Relaxed structures: amorphous La71Al20Si9 oxynitride with 8% N

A learned potential made each cell by melting and quenching, and DFT then relaxed it at 0 K.

A cell of the glass, with its volume free (Al8La29N5O56Si4), relaxed in r2SCAN+rVV10:
102
Lattice="11.6078 0 0 0 11.6078 0 0 0 11.6078" pbc="T T T"
O 9.911 0.459 0.363
Al 7.663 8.537 0.421
O 6.486 9.818 0.405
O 11.105 3.145 0.621
O 1.078 0.87 0.897
O 0.555 7.246 0.899
O 5.642 5.077 1.108
La 8.861 2.363 1.419
Al 5.527 0.77 1.453
La 1.935 2.994 1.479
Al 11.18 0.166 1.55
O 0.067 10.091 1.577
N 4.752 2.448 1.652
O 3.678 8.702 1.804
La 2.559 10.79 1.752
O 7.246 0.632 1.911
O 9.908 5.893 1.967
La 7.633 5.957 2.107
O 8.106 8.289 2.102
Si 4.98 4.006 2.202
La 2.269 6.856 2.446
O 3.529 4.725 2.472
La 10.47 8.297 2.549
O 0.979 4.652 2.724
O 4.689 11.46 2.76
O 10.575 0.848 3.046
La 5.732 9.283 3.041
O 8.698 3.276 3.47
O 6.037 7.058 3.53
O 2.32 2.131 3.727
N 5.842 4.205 3.724
La 10.669 4.811 3.886
O 0.24 7.052 4.041
O 1.93 10.736 4.083
La 8.513 11.436 4.205
La 4.732 1.603 4.33
Al 5.109 5.861 4.382
O 10.135 9.507 4.446
O 8.474 5.617 4.54
Al 7.559 4.04 4.567
O 3.407 6.299 4.679
La 2.333 4.18 4.772
O 7.193 9.691 4.926
La 0.386 0.903 4.99
O 4.489 9.374 5.132
Al 2.988 10.246 5.369
O 6.573 0.768 5.457
La 7.727 7.56 5.674
O 0.323 3.448 5.797
La 0.052 8.464 5.922
O 5.677 6.013 6.02
O 9.526 0.657 6.089
O 7.674 3.534 6.228
O 3.608 0.098 6.334
O 3.713 2.962 6.283
O 2.268 9.049 6.451
O 0.459 11.007 6.688
La 5.865 10.423 6.913
La 3.991 7.541 6.98
O 9.469 8.436 7.172
O 0.239 6.098 7.276
Al 3.779 1.571 7.391
O 6.29 8.212 7.438
La 7.784 1.55 7.491
La 9.712 4.658 7.63
La 5.941 4.508 7.682
O 7.938 5.983 7.744
La 10.075 10.711 7.84
La 1.618 3.749 8.061
O 5.382 1.745 8.176
O 3.561 5.389 8.349
La 2.092 10.642 8.49
O 0.525 8.422 8.595
O 4.146 9.428 8.633
O 7.579 10.628 8.578
N 2.503 1.629 8.71
Si 0.241 6.833 8.732
O 8.059 3.525 8.937
La 8.096 7.864 9.016
O 9.404 0.973 9.162
O 11.241 3.692 9.153
O 10.395 6.574 9.474
O 0.037 10.974 9.605
O 1.349 6.164 9.763
Al 3 5.527 10.04
N 5.949 4.517 10.174
La 11.347 1.583 10.295
La 4.42 2.204 10.441
Si 7.423 3.666 10.439
O 2.675 3.966 10.8
La 7.906 11.411 10.808
La 4.48 9.076 10.936
O 7.086 2.138 10.971
O 4.155 6.496 10.954
La 0.121 9.081 10.987
O 9.033 9.083 11.035
O 2.313 9.823 10.997
Si 5.68 5.838 11.213
N 6.805 7.084 11.324
O 8.45 4.319 11.544
La 10.951 5.28 11.536
O 4.717 0.2 11.568

A cell of the glass, with its volume free (Al8La29N5O56Si4), relaxed in r2SCAN+rVV10:
102
Lattice="11.806 0 0 0 11.806 0 0 0 11.806" pbc="T T T"
O 4.929 9.397 0.028
O 6.76 4.147 0.178
Al 2.974 4.169 0.153
La 9.351 10.312 0.183
Al 3.056 1.61 0.278
La 4.255 7.076 0.428
O 9.318 7.873 0.63
La 2.291 10.21 0.638
O 10.099 0.824 0.663
Si 11.136 4.613 0.67
O 9.503 4.829 0.725
O 2.065 2.978 1.122
O 7.163 1.261 1.338
O 1.735 7.48 1.344
O 3.836 4.903 1.53
N 4.056 0.749 1.565
La 5.512 2.918 1.678
La 5.729 10.844 1.676
La 7.824 6.368 1.762
La 0.335 1.526 1.893
La 11.254 7.556 2.055
O 11.742 4.502 2.177
O 4.989 7.506 2.464
O 0.924 11.132 2.527
O 3.588 9.922 2.561
O 9.508 10.351 2.729
N 7.291 8.748 2.88
La 8.717 1.025 3.013
O 7.768 3.466 3.075
O 9.623 6.45 3.126
La 2.575 4.092 3.437
Si 6.081 7.831 3.648
O 10.616 2.065 3.727
O 1.715 1.972 3.783
Si 8.336 9.716 3.759
La 3.046 0.014 3.863
La 9.846 4.346 3.903
O 6.759 6.312 3.86
La 2.947 8.11 3.956
O 7.399 11.087 4.072
O 0.413 7.754 4.207
O 5.112 3.332 4.346
La 11.525 10.08 4.429
Al 6.876 3.302 4.612
O 3.228 5.893 5.027
N 5.23 8.233 5.033
O 2.017 10.05 5.018
O 7.475 1.729 5.104
O 9.157 9.372 5.123
O 5.072 0.091 5.499
Al 6.825 0.185 5.502
O 2.157 3.572 5.846
La 0.306 2.099 5.922
O 7.519 4.365 5.868
La 5.664 5.97 5.942
O 10.688 4.334 5.991
O 11.228 11.662 6.221
La 11.551 6.77 6.394
La 4.162 2.184 6.527
Al 2.711 5.064 6.523
O 2.279 0.853 6.576
O 11.503 8.978 6.847
La 5.353 9.67 6.901
O 7.475 11.287 6.978
La 1.597 10.576 7.283
O 4.202 4.656 7.434
La 9.734 10.37 7.489
N 1.544 5.943 7.582
O 3.262 9.117 7.607
La 8.948 4.007 7.727
O 5.665 7.465 7.823
O 5.535 1.924 8.283
O 11.588 2.529 8.436
O 10.457 5.568 8.607
La 3.217 7.227 8.789
O 7.624 5.659 8.947
O 5.797 10.269 9.128
La 7.079 0.435 9.171
La 0.584 4.551 9.25
Al 6.402 6.869 9.28
O 0.366 10.474 9.351
O 9.463 11.802 9.478
O 7.987 2.733 9.576
La 5.611 3.828 9.718
O 10.011 9.025 9.728
O 0.393 7.641 9.92
La 11.436 0.976 10.133
O 5.024 6.178 10.133
Si 11.615 9.153 10.123
La 9.427 6.815 10.33
O 7.11 8.014 10.406
Al 6.201 9.53 10.636
O 2.666 8.189 10.874
O 2.259 5.484 10.983
N 4.011 2.896 11.144
Al 1.354 7.028 11.41
O 7.208 10.763 11.404
O 1.665 0.609 11.543
O 11.324 3.335 11.464
O 11.721 9.491 11.736
La 8.596 2.749 11.751
O 11.61 6.019 11.758

A cell of the glass, with its volume free (Al8La28N4O54Si3), relaxed in r2SCAN+rVV10:
97
Lattice="11.4145 0 0 0 11.4145 0 0 0 11.4145" pbc="T T T"
O 7.301 0.128 0.078
Al 5.965 7.175 0.078
O 7.653 7.718 0.294
O 1.606 10.455 0.356
La 2.693 4.168 0.498
Si 6.286 4.248 0.462
O 2.571 6.989 0.495
O 10.547 0.753 0.926
O 5.92 5.694 1.092
Al 0.91 6.805 1.108
O 5.157 8.311 1.139
La 8.415 1.859 1.179
O 3.526 2.061 1.344
O 0.772 5.096 1.516
La 2.933 9.169 1.625
La 1.405 1.003 1.709
O 6.255 3.165 1.683
O 9.369 5.858 1.708
La 7.007 9.831 1.693
Al 8.641 7.469 1.854
N 9.348 9.195 1.979
O 0.959 7.809 2.511
O 3.446 4.657 2.777
O 6.469 0.458 3.078
La 5.151 6.779 3.156
O 9.189 2.537 3.287
O 1.702 10.598 3.254
N 7.503 7.245 3.387
O 0.932 2.549 3.507
La 4.636 2.789 3.492
O 4.97 9.668 3.499
La 8.327 4.987 3.576
La 1.409 5.488 3.785
La 11.04 9.331 3.841
Al 10.728 2.896 4.107
Si 5.486 11.104 4.197
O 10.594 4.629 4.445
O 3.204 7.077 4.411
O 4.1 0.572 4.456
O 5.762 4.942 4.766
La 8.247 0.867 5.191
La 1.699 0.99 5.36
O 0.362 7.447 5.354
La 3.147 9.319 5.373
O 9.338 10.14 5.432
O 10.692 1.781 5.471
O 6.307 2.415 5.571
N 6.34 10.887 5.624
La 7.371 8.671 5.654
O 0.943 10.165 5.865
Al 6.539 4.054 6.092
O 8.236 4.308 6.114
O 3.184 2.742 6.159
O 1.591 5.352 6.336
La 4.075 5.85 6.376
O 5.193 7.867 6.363
Si 1.221 6.923 6.619
La 10.119 5.443 6.775
O 8.966 7.557 6.971
La 4.86 1.254 7.097
O 2.559 7.691 7.128
Al 10.668 1.821 7.249
O 3.513 10.694 7.291
O 9.025 1.234 7.523
La 10.802 9.33 7.467
O 0.886 1.239 7.572
O 5.953 4.5 7.743
O 10.731 3.439 7.882
O 0.206 6.97 7.891
La 1.868 3.411 8.311
O 6.926 9.457 8.316
La 4.782 9.031 8.549
O 3.47 5.255 8.643
La 8.158 3.28 8.753
O 6.496 1.52 8.974
O 3.525 1.871 9.111
O 9.143 5.377 9.078
Al 5.111 5.17 9.242
La 8.045 7.422 9.163
O 1.074 9.212 9.191
La 8.157 11.189 9.228
La 2.003 11.299 9.353
O 9.429 9.19 9.489
O 10.742 0.079 9.636
La 1.873 7.062 9.63
N 5.61 6.86 9.743
O 1.155 4.859 10.142
O 4.226 10.596 10.283
O 9.614 2.55 10.553
Al 10.927 1.425 10.714
O 5.139 4.013 10.685
La 5 1.257 10.822
O 1.144 2.049 10.855
La 10.341 4.94 11.076
O 7.724 4.038 11.199
O 11.287 7.227 11.189
La 10.76 9.608 11.336

A cell of the glass, with its volume free (Al8La29N5O56Si4), relaxed in r2SCAN+rVV10:
102
Lattice="11.6296 0 0 0 11.6296 0 0 0 11.6296" pbc="T T T"
La 5.303 5.73 0.117
O 4.597 8.022 0.26
O 2.419 10.343 0.29
O 1.368 1.153 0.379
O 7.733 5.774 0.483
Si 9.22 6.511 0.646
O 5.208 3.511 0.726
La 6.103 1.122 0.764
La 10.775 1.961 0.76
O 8.877 8.108 0.821
O 0.899 6.191 1.315
La 2.309 8.18 1.294
Al 2.466 0.141 1.382
O 8.448 1.047 1.597
O 5.152 10.747 1.608
O 3.724 1.382 1.761
La 6.374 8.858 1.803
O 2.702 4.163 1.926
La 10.087 10.328 2.038
O 9.768 5.863 2.107
Al 1.259 4.931 2.444
O 0.066 3.596 2.518
O 5.464 6.116 2.547
O 0.382 8.819 2.611
O 11.127 0.665 2.67
O 8.92 3.307 2.668
O 7.978 10.073 2.803
Si 8.152 1.88 2.954
O 6.532 2.145 3.041
Al 10.248 4.383 3.014
La 4.436 3.426 3.053
O 2.183 11.286 3.071
O 3.417 8.7 3.236
La 7.506 5.426 3.326
La 4.55 11.188 3.842
O 1.07 5.668 3.995
La 1.061 1.484 4.111
La 10.684 7.259 4.195
O 8.609 1.33 4.416
O 6.056 9.322 4.397
Al 8.023 9.278 4.402
N 8.015 7.351 4.533
O 9.931 9.422 4.458
La 1.546 9.474 4.525
O 9.943 4.944 4.615
La 4.694 7.29 4.651
O 3.421 1.907 4.962
O 4.292 4.743 5.134
O 7.282 4.35 5.485
O 5.868 0.535 5.587
Al 7.628 0.584 5.691
O 2.716 7.278 5.806
O 8.024 10.507 5.791
La 2.108 5.055 5.925
N 0.988 11.411 5.97
O 3.708 10.079 6.083
La 5.577 2.916 6.169
La 9.432 3.211 6.161
O 0.18 2.613 6.272
O 0.007 7.949 6.296
La 7.853 6.336 6.737
O 5.702 7.374 6.889
La 10.162 9.896 6.905
O 7.763 1.762 6.996
La 6.069 9.895 7.008
Al 0.249 1.009 7.082
La 3.199 0.459 7.18
La 2.167 8.624 7.612
O 10.351 0.644 7.816
N 9.604 4.723 8.035
O 9.05 7.842 7.973
O 4.591 2.465 8.241
N 1.466 5.271 8.252
O 5.507 0.039 8.542
O 1.288 1.321 8.532
O 8.29 10.307 8.468
La 11.027 6.857 8.562
Al 5.327 7.116 8.59
O 3.582 7.006 8.849
O 0.087 9.247 8.803
La 11.624 3.374 8.942
O 2.854 10.401 8.911
O 5.824 8.706 9.157
Si 5.358 1.487 9.294
O 6.438 5.957 9.3
La 8.647 0.631 9.497
Si 2.477 5.9 9.454
O 6.733 2.093 9.949
La 8.278 4.418 9.965
La 8.037 8.767 10.063
La 0.809 11.055 10.116
O 9.746 2.664 10.307
O 3.402 4.979 10.421
O 1.414 6.786 10.403
O 4.396 1.11 10.582
La 4.569 10.129 10.593
N 10.185 6.113 10.936
O 0.664 3.985 11.105
O 6.962 10.498 11.152
O 10.37 11.449 11.211
Al 0.312 5.705 11.392
La 2.939 2.912 11.499

A cell of the glass, with its volume free (Al8La29N5O54Si3), relaxed in r2SCAN+rVV10:
99
Lattice="11.5841 0 0 0 11.5841 0 0 0 11.5841" pbc="T T T"
O 7.906 3.689 0.143
O 4.727 6.847 0.059
Al 3.166 7.584 0.369
La 0.024 8.223 0.537
O 2.862 9.297 0.627
La 9.002 5.767 0.75
O 3.042 4.251 0.778
O 9.223 8.352 0.774
O 8.004 10.809 0.775
La 5.552 4.472 0.977
O 11.156 3.915 1.079
Al 5.92 7.676 1.052
La 0.429 0.603 1.21
La 5.562 10.883 1.616
O 2.774 1.069 1.656
O 2.316 6.833 1.701
O 6.887 6.434 1.779
O 11.495 10.087 1.905
O 10.994 6.321 2.16
Al 2.711 5.156 2.303
O 5.154 8.594 2.307
Si 11.333 4.691 2.537
O 6.306 3.145 2.708
O 10.139 0.924 2.797
La 9.193 10.219 2.769
O 4.33 5.241 3.038
O 7.165 0.14 3.209
N 1.276 4.532 3.249
La 2.623 8.924 3.214
Al 2.906 0.799 3.374
La 8.347 2.451 3.398
O 9.971 4.382 3.468
O 3.916 10.95 3.505
O 1.175 0.69 3.919
La 6.167 7.478 4.089
O 8.48 8.41 4.201
Al 10.99 0.729 4.407
O 3.716 2.008 4.359
La 10.554 7.173 4.452
La 5.21 3.871 4.687
N 0.904 8.337 4.769
O 3.858 7.71 4.888
La 5.739 0.319 5.081
La 1.538 3.009 5.123
O 10.12 10.875 5.067
O 7.158 5.518 5.213
O 6.052 9.555 5.254
O 7.333 2.306 5.43
N 10.765 2.124 5.558
O 11.572 5.455 5.813
La 2.061 6.468 5.91
O 3.285 4.476 5.962
La 9.834 4.198 6.155
La 8.196 9.417 6.357
O 3.92 11.375 6.6
La 0.276 9.802 6.656
Si 7.034 5.865 6.8
O 10.159 8.221 6.805
La 4.341 8.98 6.79
O 6.594 7.447 7.001
La 8.874 1.233 7.141
O 7.025 11.343 7.079
O 2.468 2.13 7.231
O 6.009 4.795 7.487
Si 3.054 0.676 7.645
O 8.46 5.659 7.569
O 2.028 8.385 7.737
O 10.396 11.317 8.046
O 1.698 11.388 7.98
O 9.873 3.071 8.318
La 3.66 4.159 8.303
O 4.027 6.678 8.309
O 1.628 5.537 8.496
Al 2.391 7.049 8.829
O 3.964 0.881 8.994
La 0.293 1.643 8.97
La 9.783 7.423 9.057
O 4.706 9.423 9.08
O 7.629 1.596 9.326
La 7.498 4.004 9.343
La 6.106 11.326 9.268
La 5.889 7.413 9.523
N 8.484 9.61 9.564
Al 10.15 10.544 9.65
O 1.87 3.132 9.876
N 11.469 9.282 9.961
La 2.211 10.031 9.956
O 5.192 3.85 10.182
O 7.819 6.276 10.264
O 2.164 7.313 10.539
O 10.318 0.486 10.698
O 1.587 0.534 10.753
O 10.762 6.28 10.784
La 1.091 4.927 10.979
La 3.499 1.983 11.202
O 5.66 0.741 11.437
Al 8.16 9.349 11.352
La 8.291 1.368 11.48
O 6.46 8.87 11.501

A cell of the glass, with its volume free (Al8La29N5O56Si4), relaxed in r2SCAN+rVV10:
102
Lattice="11.6347 0 0 0 11.6347 0 0 0 11.6347" pbc="T T T"
Al 11.311 4.804 0.049
La 7.833 4.618 0.126
La 2.561 7.023 0.18
La 6.324 8.089 0.246
O 8.474 9.242 0.268
O 5.816 5.752 0.394
O 3.13 4.694 0.458
O 0.801 8.903 0.461
O 3.882 8.993 0.498
O 0.487 6.207 0.834
O 8.483 2.148 0.883
O 4.158 0.094 1.031
La 10.298 7.838 1.082
N 11.528 3.473 1.317
O 1.395 0.689 1.671
Al 4.521 10.155 1.659
O 5.366 2.555 1.928
O 7.977 7.096 1.872
O 6.104 9.53 1.991
La 4.679 4.854 2.301
La 1.312 10.095 2.418
O 3.017 6.806 2.507
La 11.013 1.651 2.562
La 8.322 10.258 2.612
La 1.107 4.982 2.79
N 10.789 9.532 2.85
La 3.425 1.399 2.963
O 7.481 4.726 2.954
O 9.998 5.948 3.026
La 7.403 2.203 3.072
Si 8.365 6.125 3.109
O 3.854 10.328 3.323
O 9.126 0.684 3.447
O 2.918 3.595 3.499
O 6.544 0.096 3.716
O 1.305 0.939 4.261
Al 5.279 10.745 4.398
La 3.628 7.75 4.531
O 4.811 5.618 4.58
O 8.051 6.68 4.629
N 10.999 2.972 4.93
O 1.693 9.207 4.932
O 8.59 9.888 4.863
O 1.274 5.872 5.002
O 4.468 0.48 5.286
O 7.963 2.788 5.314
O 5.598 9.269 5.263
La 10.922 9.768 5.297
Si 0.468 1.773 5.44
La 10.609 5.927 5.414
La 6.707 4.895 5.669
La 8.385 0.388 5.947
La 3.055 4.385 5.944
Al 9.539 3.166 6.057
O 11.423 0.436 6.167
La 7.664 8.481 6.3
La 2.438 11.088 6.291
O 1.615 2.409 6.414
O 5.173 3.171 6.43
O 10.208 7.888 6.529
Al 5.086 1.415 6.706
O 3.241 6.672 6.806
N 9.155 4.74 6.974
O 5.985 6.844 7.166
O 6.647 0.984 7.357
O 9.662 2.01 7.45
La 1.268 7.786 7.459
O 0.784 10.04 7.497
O 3.651 9.178 7.619
O 9.106 10.551 7.598
O 3.801 0.855 7.827
Al 4.382 7.551 7.794
O 0.053 5.905 7.895
La 0.144 3.624 8.233
O 2.932 3.803 8.345
La 7.684 2.917 8.524
La 11.141 11.571 8.609
Al 2.91 2.073 8.717
La 9.616 6.419 8.837
Al 6.481 6.816 8.906
O 7.754 8.051 8.869
O 1.209 1.61 8.983
O 7.396 5.408 9.376
N 4.813 7.239 9.583
O 1.737 8.262 9.801
La 3.766 10.007 9.825
La 8.225 10.213 9.811
O 10.818 9.244 9.974
O 8.089 0.948 10.211
O 9.326 3.215 10.246
La 4.376 4.537 10.204
O 0.552 4.142 10.324
O 1.399 10.812 10.307
O 3.639 2.038 10.356
O 6.286 3.229 10.468
Si 0.712 9.355 10.519
O 5.936 10.449 10.461
O 10.603 0.973 11.129
Si 9.216 1.797 11.072
O 9.845 5.786 11.188
La 5.689 1.198 11.373
La 1.326 1.998 11.377
